Relaxed structures: V2NPO

In V2NPO, every V atom was replaced by Cr or Nb. Each began in the structure of V2NPO, and the atoms and the lattice relaxed within its symmetry.

Nb2NPO (P2/m), held on the lattice of V2NPO, relaxed in PBEsol (VASP):
{"group": "P2/m", "cell": {"a": 5.199, "b": 2.546, "c": 6.0, "beta": 114.32}, "sites": [["N", "1c", 0, 0, 0.5], ["Nb", "2n", 0.1784, 0.5, 0.3604], ["O", "1g", 0.5, 0, 0.5], ["P", "1a", 0, 0, 0]]}
